Relaxed structures: In0.125Ga0.875As0.625Sb0.375/In0.3125Al0.6875As0.375Sb0.625 on InP(001)

Each layer is strained to the substrate's lattice, and an alloy is one quasirandom cell.

A superlattice of the two layers (Al18As28Ga22In8Sb20), relaxed in r2SCAN:
96
Lattice="8.3226 0 0 0 8.3226 0 0 0 36.5046" pbc="T T T"
Ga 4.146 0.03 0.639
Ga 0.035 0.118 0.662
Ga 0.036 4.038 0.72
Ga 4.146 4.127 0.699
As 6.254 0.049 2
As 2.086 0.034 2.071
As 6.256 4.106 2.08
As 2.085 4.119 2.153
Ga 6.315 6.275 3.369
Ga 6.235 2.036 3.494
Ga 2.005 6.277 3.463
Ga 2.101 2.034 3.563
As 4.206 1.986 4.936
As 8.294 1.99 4.898
Sb 4.2 6.318 4.941
As 8.281 6.338 4.87
Ga 8.241 0.004 6.391
In 8.252 4.17 6.396
Ga 4.27 0.103 6.52
In 4.261 4.047 6.545
Sb 2.055 0.04 7.988
As 6.292 0.036 7.97
Sb 2.046 4.131 8.181
As 6.304 4.136 8.16
Ga 6.254 6.286 9.425
Ga 6.345 2.047 9.529
Ga 2.086 6.299 9.607
Ga 1.96 2.03 9.721
Sb 4.2 2.052 11.122
As 8.264 2.052 11.125
Sb 4.215 6.272 11.118
Sb 8.28 6.271 11.104
Ga 8.284 0.095 12.637
Ga 8.287 4.066 12.585
Ga 4.191 4.16 12.695
Ga 4.195 0.003 12.753
As 2.037 0.027 14.035
As 2.039 4.136 13.996
As 6.283 0.021 14.13
As 6.281 4.142 14.087
Ga 2.052 2.091 15.449
Ga 1.97 6.234 15.372
Ga 6.263 2.091 15.53
Ga 6.358 6.233 15.486
As 0.029 2.092 16.921
As 4.124 2.09 16.852
As 0.056 6.232 16.95
Sb 4.115 6.235 16.905
Al 0.097 0.024 18.32
Al 4.059 0.142 18.352
Al 4.057 4.021 18.374
Al 0.092 4.139 18.365
As 2.075 0.135 19.812
Sb 6.238 0.044 19.855
As 2.085 4.027 19.852
Sb 6.219 4.121 19.904
In 2.154 6.259 21.298
Al 2.077 2.061 21.398
Al 6.109 6.265 21.429
Al 6.246 2.06 21.561
As 4.131 1.993 22.9
As 0.034 2.067 22.852
Sb 8.233 6.238 22.94
As 4.214 6.341 22.966
Al 4.181 0.016 24.436
In 4.184 4.157 24.467
In 8.294 0.114 24.612
In 8.287 4.03 24.599
Sb 2.215 8.277 26.192
Sb 6.095 0.049 26.313
Sb 2.114 4.211 26.297
Sb 6.189 4.109 26.421
Al 2.101 6.276 27.893
Al 6.228 6.269 27.941
In 2.186 2.051 28.005
Al 6.09 2.05 28.063
Sb 8.241 2.055 29.611
Sb 4.136 6.248 29.579
Sb 0.036 6.267 29.553
As 4.221 2.067 29.656
Al 4.099 0.104 31.133
Al 4.098 4.05 31.108
Al 0.082 4.16 31.191
Al 0.083 8.322 31.243
As 2.126 0.129 32.627
As 2.119 4.027 32.592
Sb 6.216 4.145 32.717
Sb 6.211 0.011 32.754
In 2.194 6.228 34.077
Al 2.102 2.091 34.18
Al 6.105 6.226 34.324
Al 6.242 2.092 34.386
As 0.06 2.095 35.672
As 4.12 2.094 35.704
As 4.178 6.226 35.821
Sb 8.301 6.223 35.761
